Relaxed structures from a DFT study of a free-standing 0.75 nm diameter [100] nanowire of Cu (Fm-3m); 14 atoms per repeat

They can include metastable forms, forms that only their symmetry keeps from distorting, and reference structures, such as a clean host or a free molecule. Many lattices were held, and may come from another functional.

A wire (14 Cu atoms), relaxed in PBEsol:
14
Lattice="3.5756 0 0 0 18.1 0 0 -9.05 15.6751" pbc="T F F"
Cu 0 3.504 5.138
Cu 0 5.993 5.162
Cu 1.788 4.779 6.224
Cu 1.788 2.318 6.357
Cu 1.788 7.203 6.37
Cu 0 1.208 7.599
Cu 0 3.579 7.564
Cu 0 6.139 7.584
Cu 1.788 2.318 8.843
Cu 1.788 4.798 8.784
Cu 1.788 7.224 8.858
Cu 0 3.519 10.045
Cu 0 6.004 10.044
Cu 1.788 4.763 11.154

A wire (14 Cu atoms), relaxed in r2SCAN:
14
Lattice="3.5756 0 0 0 18.1 0 0 -9.05 15.6751" pbc="T F F"
Cu 0 3.503 5.135
Cu 0 6.001 5.144
Cu 1.788 4.781 6.222
Cu 1.788 2.312 6.366
Cu 1.788 7.21 6.354
Cu 0 1.197 7.626
Cu 0 3.578 7.563
Cu 0 6.138 7.573
Cu 1.788 2.323 8.85
Cu 1.788 4.803 8.782
Cu 1.788 7.23 8.853
Cu 0 3.519 10.047
Cu 0 6.005 10.047
Cu 1.788 4.751 11.165
